Relaxed structures from a DFT study of the gas-phase protolysis MoCl4 + CH3OH → Mo(CH3O)Cl3 + HCl

They can include metastable forms and fragments. Learned potentials proposed many of the starting structures.

A free molecule (1 C, 3 Cl, 3 H, 1 Mo and 1 O atoms, triplet), relaxed in ωB97X-D3(BJ):
9
pbc="F F F"
Mo -0.362 -0.45 1.282
C 0.138 0.433 -1.533
H 0.208 -0.305 -2.346
H 1.145 0.68 -1.165
H -0.357 1.343 -1.903
O -0.66 -0.123 -0.487
Cl -0.328 -2.637 1.79
Cl 1.761 0.178 1.711
Cl -1.544 0.881 2.651

A free molecule (1 C, 3 Cl, 3 H, 1 Mo and 1 O atoms, singlet), relaxed in ωB97X-D3(BJ):
9
pbc="F F F"
Mo -1.278 0.424 -0.011
C 1.524 -0.382 -0.134
H 1.72 -0.142 0.923
H 2.414 -0.144 -0.733
H 1.291 -1.454 -0.237
O 0.442 0.411 -0.63
Cl -2.237 -1.595 -0.24
Cl -2.489 1.949 -1.113
Cl -1.389 0.933 2.175

The reactants' complex (1 C, 4 Cl, 4 H, 1 Mo and 1 O atoms, triplet), relaxed in ωB97X-D3(BJ):
11
pbc="F F F"
Mo -0.554 -0.895 -1.14
Cl 1.421 -1.841 -1.677
Cl -1.781 -1.62 0.593
Cl -1.783 -1.843 -2.784
Cl -0.86 1.242 -1.759
C 0.369 1.048 1.352
H 1.054 1.093 2.21
H 0.374 1.997 0.795
H -0.647 0.832 1.705
O 0.744 -0.046 0.497
H 1.663 0.035 0.207
